Relaxed structures from a DFT study of these cases:
- Si in place of one Rh atom 0.5 Å below the Si-terminated MnP-type RhSi(011) surface; axes b < a < c
- Si in place of one Rh atom 0.8 Å below the Si-terminated MnP-type RhSi(011) surface; axes b < a < c
- Si in place of one Rh atom 3.3 Å below the Si-terminated MnP-type RhSi(011) surface; axes b < a < c

They can include metastable forms, forms that only their symmetry keeps from distorting, and reference structures, such as a clean host or a free molecule. Many lattices were held, and may come from another functional. Learned potentials proposed many of the starting structures, and made any amorphous part.

A slab (31 Rh and 33 Si atoms), relaxed in rev-vdW-DF2 with the first 20 atoms held:
64
Lattice="9.0261 0 0 -2.1576 8.7645 0 0 0 23.6" pbc="T T F"
Si 0.008 1.305 5.5
Si 6.682 4.062 5.5
Si 3.442 5.688 5.5
Si 1.09 8.444 5.5
Rh -0.078 3.615 6.226
Rh 4.418 3.594 6.226
Rh -1.174 7.976 6.226
Rh 3.356 7.998 6.226
Rh 2.271 1.739 6.491
Rh 6.801 1.761 6.491
Rh 1.209 6.143 6.491
Rh 5.705 6.121 6.491
Si 4.537 1.292 7.217
Si 2.185 4.05 7.217
Si -1.054 5.675 7.217
Si 5.619 8.432 7.217
Si 1.077 0.468 8.293
Si 7.751 3.225 8.293
Si 4.511 4.85 8.293
Si 2.159 7.607 8.293
Rh -0.098 7.123 9.04
Rh 4.453 7.152 9.03
Rh 5.5 2.738 9.068
Rh 1.019 2.761 9.078
Rh 3.356 0.876 9.289
Rh 7.898 0.925 9.285
Rh 2.302 5.297 9.271
Rh 6.781 5.265 9.27
Si 5.644 0.442 9.991
Si 3.265 3.193 10.015
Si 0.03 4.819 9.995
Si 6.703 7.576 9.996
Si -0.177 2.379 11.134
Si 5.614 3.997 11.117
Si 3.257 6.744 11.079
Si 0.01 8.381 11.105
Rh 6.581 1.909 11.84
Rh 0.98 6.266 11.774
Rh 5.521 6.301 11.813
Rh 2.08 1.927 11.851
Rh 4.442 0.016 12
Rh 8.957 0.063 12.048
Rh 7.864 4.444 12.066
Rh 3.367 4.457 12.067
Si 4.352 2.343 12.82
Si -1.23 6.736 12.787
Si 4.541 8.37 12.802
Si 1.133 4.016 12.872
Si 6.92 3.111 13.941
Si 4.418 5.827 13.893
Si 1.276 7.367 13.928
Si 0.933 1.353 13.978
Rh 3.291 0.973 14.426
Rh 7.707 0.932 14.617
Rh 6.691 5.364 14.743
Rh 2.322 5.185 14.795
Rh -1.028 7.836 14.831
Rh 3.433 7.89 14.825
Rh 0.083 3.492 14.905
Si 5.403 1.562 15.261
Si 2.374 2.912 15.366
Si 0 5.783 15.382
Si 5.704 7.452 15.382
Si 4.946 3.948 15.576

A slab (31 Rh and 33 Si atoms), relaxed in rev-vdW-DF2 with the first 20 atoms held:
64
Lattice="9.0261 0 0 -2.1576 8.7645 0 0 0 23.6" pbc="T T F"
Si 0.008 1.305 5.5
Si 6.682 4.062 5.5
Si 3.442 5.688 5.5
Si 1.09 8.444 5.5
Rh -0.078 3.615 6.226
Rh 4.418 3.594 6.226
Rh -1.174 7.976 6.226
Rh 3.356 7.998 6.226
Rh 2.271 1.739 6.491
Rh 6.801 1.761 6.491
Rh 1.209 6.143 6.491
Rh 5.705 6.121 6.491
Si 4.537 1.292 7.217
Si 2.185 4.05 7.217
Si -1.054 5.675 7.217
Si 5.619 8.432 7.217
Si 1.077 0.468 8.293
Si 7.751 3.225 8.293
Si 4.511 4.85 8.293
Si 2.159 7.607 8.293
Rh -0.093 7.123 9.04
Rh 4.45 7.151 9.045
Rh 5.503 2.732 9.059
Rh 1.016 2.76 9.068
Rh 3.36 0.869 9.297
Rh 7.891 0.924 9.294
Rh 2.304 5.295 9.29
Rh 6.783 5.264 9.271
Si 5.639 0.444 10.017
Si 3.269 3.18 9.992
Si 0.034 4.831 10.004
Si 6.713 7.577 9.998
Si -0.18 2.366 11.121
Si 5.633 3.976 11.097
Si 3.256 6.746 11.093
Si 0.026 8.361 11.111
Rh 2.092 1.919 11.847
Rh 0.996 6.269 11.837
Rh 5.531 6.29 11.806
Rh 6.591 1.908 11.909
Rh 8.98 0.057 12.048
Rh 4.47 0.016 12.067
Rh 7.872 4.438 12.056
Rh 3.36 4.453 12.056
Si 4.352 2.357 12.795
Si 1.107 3.991 12.816
Si -1.238 6.733 12.839
Si 4.584 8.329 12.807
Si 4.481 5.576 13.846
Si 1.216 7.465 13.946
Si 0.957 1.401 13.978
Si 6.888 3.152 13.992
Rh 3.363 1.113 14.52
Rh 7.726 0.919 14.613
Rh 6.735 5.405 14.645
Rh 2.265 5.328 14.84
Rh 3.401 7.887 14.819
Rh 0.074 3.551 14.866
Rh -1.014 7.923 14.867
Si 5.512 1.454 15.248
Si 2.367 3.04 15.292
Si 5.76 7.474 15.445
Si -0.034 5.847 15.459
Si 4.081 5.946 16.271

A slab (31 Rh and 33 Si atoms), relaxed in rev-vdW-DF2 with the first 20 atoms held:
64
Lattice="9.0261 0 0 -2.1576 8.7645 0 0 0 23.6" pbc="T T F"
Si 0.008 1.305 5.5
Si 6.682 4.062 5.5
Si 3.442 5.688 5.5
Si 1.09 8.444 5.5
Rh -0.078 3.615 6.226
Rh 4.418 3.594 6.226
Rh -1.174 7.976 6.226
Rh 3.356 7.998 6.226
Rh 2.271 1.739 6.491
Rh 6.801 1.761 6.491
Rh 1.209 6.143 6.491
Rh 5.705 6.121 6.491
Si 4.537 1.292 7.217
Si 2.185 4.05 7.217
Si -1.054 5.675 7.217
Si 5.619 8.432 7.217
Si 1.077 0.468 8.293
Si 7.751 3.225 8.293
Si 4.511 4.85 8.293
Si 2.159 7.607 8.293
Rh -0.084 7.12 9.046
Rh 4.444 7.155 9.028
Rh 5.499 2.739 9.062
Rh 1.011 2.765 9.053
Rh 3.357 0.879 9.288
Rh 7.886 0.921 9.275
Rh 2.297 5.294 9.277
Rh 6.793 5.26 9.262
Si 5.634 0.448 10.02
Si 3.265 3.198 10.043
Si 0.029 4.825 10.006
Si 6.726 7.59 9.997
Si -0.161 2.312 11.101
Si 5.63 3.959 11.116
Si 3.263 6.721 11.082
Si 0.038 8.33 11.114
Rh 5.535 6.294 11.711
Rh 2.131 1.881 11.848
Rh 6.619 1.887 11.907
Rh 1.018 6.25 11.86
Rh 9.016 0.021 12.094
Rh 7.88 4.424 12.077
Rh 2.328 8.761 12.076
Rh 3.38 4.447 12.195
Si 1.084 3.882 12.744
Si 4.378 2.305 12.843
Si 4.602 8.323 12.814
Si -1.256 6.673 12.898
Si 4.715 5.75 13.873
Si 1.241 7.452 13.942
Si 1.04 1.411 14.014
Si 6.998 3.089 14.048
Si 2.386 5.224 14.501
Rh 3.391 0.972 14.636
Rh 7.813 0.864 14.656
Rh 4.508 3.56 14.846
Rh 6.878 5.327 14.818
Rh 3.509 7.732 14.836
Rh 0.292 3.645 14.946
Rh -0.945 7.875 14.918
Si 5.597 1.388 15.3
Si 5.793 7.381 15.437
Si 2.386 2.85 15.68
Si -0.058 5.855 15.723

A slab (31 Rh and 33 Si atoms), relaxed in rev-vdW-DF2 with the first 20 atoms held:
64
Lattice="9.0261 0 0 -2.1576 8.7645 0 0 0 23.6" pbc="T T F"
Si 0.008 1.305 5.5
Si 6.682 4.062 5.5
Si 3.442 5.688 5.5
Si 1.09 8.444 5.5
Rh -0.078 3.615 6.226
Rh 4.418 3.594 6.226
Rh -1.174 7.976 6.226
Rh 3.356 7.998 6.226
Rh 2.271 1.739 6.491
Rh 6.801 1.761 6.491
Rh 1.209 6.143 6.491
Rh 5.705 6.121 6.491
Si 4.537 1.292 7.217
Si 2.185 4.05 7.217
Si -1.054 5.675 7.217
Si 5.619 8.432 7.217
Si 1.077 0.468 8.293
Si 7.751 3.225 8.293
Si 4.511 4.85 8.293
Si 2.159 7.607 8.293
Rh 1.017 2.768 9.048
Rh -0.093 7.119 9.043
Rh 5.504 2.741 9.066
Rh 4.454 7.148 9.062
Rh 3.348 0.888 9.27
Rh 7.908 0.913 9.296
Rh 2.312 5.294 9.283
Rh 6.779 5.264 9.286
Si 5.638 0.448 9.984
Si 3.269 3.197 10.016
Si 0.034 4.809 9.971
Si 6.698 7.565 10.03
Si -0.163 2.366 11.118
Si 5.616 3.997 11.126
Si 3.28 6.738 11.111
Si 0.004 8.399 11.084
Rh 0.996 6.279 11.742
Rh 2.104 1.932 11.833
Rh 6.59 1.887 11.841
Rh 5.523 6.299 11.886
Rh 4.42 0.064 12.018
Rh 7.875 4.425 12.029
Rh 8.989 0.057 12.076
Rh 3.363 4.473 12.116
Si 4.357 2.348 12.787
Si 1.116 4.036 12.806
Si -1.223 6.707 12.798
Si 4.526 8.353 12.829
Si 1.324 7.407 13.77
Si 6.86 3.135 13.946
Si 0.972 1.44 13.956
Si 4.297 5.787 14.034
Rh 7.722 0.887 14.589
Rh 6.741 5.444 14.584
Rh 3.289 0.988 14.734
Rh 4.502 3.537 14.8
Rh 0.071 3.607 14.837
Rh -1.008 7.951 14.805
Rh 3.363 7.852 14.973
Si 5.576 1.489 15.343
Si 2.278 3.115 15.33
Si 5.714 7.415 15.374
Si -0.127 5.783 15.592
Si 1.143 7.745 16.179

A slab (31 Rh and 33 Si atoms), relaxed in rev-vdW-DF2 with the first 20 atoms held:
64
Lattice="9.0261 0 0 -2.1576 8.7645 0 0 0 23.6" pbc="T T F"
Si 0.008 1.305 5.5
Si 6.682 4.062 5.5
Si 3.442 5.688 5.5
Si 1.09 8.444 5.5
Rh -0.078 3.615 6.226
Rh 4.418 3.594 6.226
Rh -1.174 7.976 6.226
Rh 3.356 7.998 6.226
Rh 2.271 1.739 6.491
Rh 6.801 1.761 6.491
Rh 1.209 6.143 6.491
Rh 5.705 6.121 6.491
Si 4.537 1.292 7.217
Si 2.185 4.05 7.217
Si -1.054 5.675 7.217
Si 5.619 8.432 7.217
Si 1.077 0.468 8.293
Si 7.751 3.225 8.293
Si 4.511 4.85 8.293
Si 2.159 7.607 8.293
Rh 1.011 2.769 9.017
Rh -0.088 7.103 9.002
Rh 5.506 2.736 9.055
Rh 4.428 7.163 9.061
Rh 3.354 0.871 9.292
Rh 7.915 0.915 9.29
Rh 2.303 5.289 9.293
Rh 6.785 5.261 9.283
Si 3.269 3.169 10.038
Si 0.051 4.814 10.045
Si 6.688 7.555 10.016
Si 5.651 0.468 10.067
Si -0.042 8.253 11.037
Si 0.002 2.309 11.143
Si 5.751 3.923 11.128
Si 3.39 6.618 11.11
Rh 6.714 1.81 11.909
Rh 5.615 6.23 11.943
Rh 1.134 6.324 11.917
Rh 2.339 1.734 11.962
Rh 0.039 0.012 12.083
Rh -0.994 4.374 12.126
Rh 3.442 4.389 12.083
Si 2.113 8.72 12.171
Si 4.557 2.438 12.899
Si 1.236 3.902 12.903
Si -1.123 6.675 12.916
Si 4.706 8.294 12.902
Si 1.15 1.19 14.052
Si 7.032 2.959 14.059
Si 4.577 5.58 14.086
Si 1.367 7.225 14.178
Rh 3.563 0.825 14.452
Rh 7.924 0.747 14.7
Rh 6.928 5.249 14.716
Rh 2.339 5.113 14.761
Rh 3.61 7.719 14.912
Rh 0.226 3.3 14.955
Rh 4.756 3.35 15.035
Rh -0.849 7.737 15.001
Si 5.74 1.26 15.422
Si 2.499 2.819 15.396
Si 5.89 7.255 15.431
Si 0.102 5.591 15.52
